Relaxed surfaces of ZrNF (P21/m)

Miller indices refer to the conventional cell with roughly a = 4.1 Å, b = 3.5 Å, c = 5.6 Å, beta = 108.6°. A slab's termination, or an adsorbate's site, needn't be the most stable one. Unless it was free, the lattice is the bulk crystal's, which may come from another functional.

A (001) slab (6 F, 6 N and 6 Zr atoms), relaxed in r2SCAN+rVV10:
18
Lattice="3.52 0 0 0 4.069 0 0 0 30.3482" pbc="T T F"
F 0.88 0.963 7.556
Zr 2.64 0.966 8.937
N 2.64 3.006 9.557
N 0.88 0.958 10.189
Zr 0.88 3.004 10.811
F 2.64 2.368 12.218
F 0.88 3.954 12.818
Zr 2.64 3.302 14.235
N 2.64 1.283 14.921
N 0.88 3.287 15.427
Zr 0.88 1.268 16.113
F 2.64 0.616 17.53
F 0.88 2.202 18.13
Zr 2.64 1.566 19.538
N 2.64 3.612 20.159
N 0.88 1.564 20.791
Zr 0.88 3.604 21.411
F 2.64 3.607 22.792

A (001) slab (8 F, 8 N and 8 Zr atoms), relaxed in r2SCAN+rVV10 with the first 10 atoms held:
24
Lattice="3.52 0 0 0 4.069 0 0 0 35.6477" pbc="T T F"
Zr 2.64 3.303 14.235
N 2.64 1.283 14.933
N 0.88 3.287 15.415
Zr 0.88 1.267 16.113
F 2.64 0.574 17.549
F 0.88 2.212 18.099
Zr 2.64 1.519 19.534
N 2.64 3.568 20.232
N 0.88 1.503 20.715
Zr 0.88 3.552 21.413
F 0.88 0.965 7.555
Zr 2.64 0.968 8.935
N 2.64 3.008 9.555
N 0.88 0.96 10.187
Zr 0.88 3.007 10.81
F 2.64 2.369 12.22
F 0.88 3.962 12.813
F 2.64 2.893 22.835
F 0.88 0.417 23.428
Zr 2.64 3.848 24.838
N 2.64 1.826 25.461
N 0.88 3.847 26.092
Zr 0.88 1.818 26.713
F 2.64 1.821 28.093
